Relaxed structures: GeS on ZrS3

In the stack, the two sheets are strained by up to about 3% to share a cell.

The stack (Ge20S74Zr18), relaxed in r2SCAN+rVV10:
112
Lattice="11.8342 0 0 5.2112 13.9972 0 0 0 25.82" pbc="T T F"
S 0.46 1.136 6.985
S 8.187 1.44 6.98
S 3.67 2.693 6.99
S 11.395 2.995 6.98
S 6.877 4.245 6.989
S 2.769 4.551 6.979
S 10.084 5.804 6.986
S 5.979 6.104 6.976
S 13.293 7.357 6.988
S 9.185 7.663 6.983
S 4.665 8.911 6.985
S 12.393 9.216 6.984
S 7.878 10.467 6.987
S 15.602 10.771 6.982
S 11.085 12.023 6.986
S 6.978 12.326 6.98
S 14.293 13.577 6.988
S 10.187 13.883 6.982
Zr 10.238 1.29 8.574
Zr 1.612 2.847 8.573
Zr 4.821 4.404 8.573
Zr 8.029 5.958 8.573
Zr 11.237 7.512 8.575
Zr 14.445 9.066 8.574
Zr 5.821 10.621 8.573
Zr 9.029 12.179 8.574
Zr 12.239 13.733 8.574
S 2.716 0.516 9.458
S 5.925 2.072 9.456
S 9.137 3.628 9.456
S 12.34 5.179 9.454
S 3.716 6.738 9.451
S 6.926 8.286 9.455
S 10.134 9.843 9.457
S 13.339 11.4 9.458
S 16.551 12.954 9.457
S 8.632 0.517 10.459
S 11.844 2.072 10.459
S 3.216 3.628 10.458
S 6.424 5.186 10.459
S 9.633 6.736 10.463
S 12.842 8.29 10.46
S 4.213 9.845 10.46
S 7.422 11.4 10.458
S 10.634 12.957 10.461
Zr 4.32 1.294 11.342
Zr 7.53 2.857 11.337
Zr 10.74 4.407 11.343
Zr 13.945 5.959 11.336
Zr 5.317 7.515 11.34
Zr 8.527 9.064 11.339
Zr 11.739 10.622 11.344
Zr 14.943 12.181 11.343
Zr 6.319 13.734 11.342
S 6.384 1.155 12.922
S 2.262 1.443 12.936
S 9.585 2.697 12.926
S 5.472 3.007 12.929
S 12.785 4.26 12.948
S 8.687 4.557 12.941
S 4.161 5.797 12.905
S 11.894 6.124 12.919
S 7.367 7.37 12.948
S 3.264 7.657 12.946
S 10.58 8.92 12.941
S 6.47 9.23 12.916
S 13.789 10.476 12.944
S 9.678 10.778 12.912
S 5.162 12.033 12.938
S 12.894 12.336 12.942
S 8.374 13.582 12.938
S 16.093 13.89 12.926
Ge 2.824 2.776 16.217
Ge 8.728 2.767 16.223
Ge 5.051 5.572 16.239
Ge 10.953 5.568 16.221
Ge 7.278 8.366 16.24
Ge 13.196 8.365 16.203
Ge 9.499 11.176 16.239
Ge 15.433 11.17 16.214
Ge 5.83 13.963 16.218
Ge 11.728 13.954 16.225
S 2.988 0.377 16.516
S 8.896 0.37 16.497
S 5.205 3.171 16.522
S 11.115 3.169 16.498
S 7.433 5.967 16.517
S 13.341 5.969 16.498
S 3.745 8.776 16.505
S 9.658 8.773 16.507
S 5.977 11.565 16.513
S 11.884 11.555 16.505
S 5.94 0.37 18.53
S 11.855 0.374 18.513
S 2.235 3.177 18.52
S 8.157 3.172 18.528
S 4.46 5.973 18.536
S 10.381 5.973 18.526
S 6.698 8.773 18.537
S 12.618 8.768 18.509
S 8.923 11.571 18.544
S 14.841 11.571 18.514
Ge 5.78 2.768 18.821
Ge 11.693 2.77 18.805
Ge 2.081 5.571 18.807
Ge 8.003 5.568 18.817
Ge 4.317 8.373 18.813
Ge 10.24 8.37 18.81
Ge 6.548 11.169 18.818
Ge 12.468 11.163 18.806
Ge 8.781 13.968 18.821
Ge 14.695 13.966 18.803
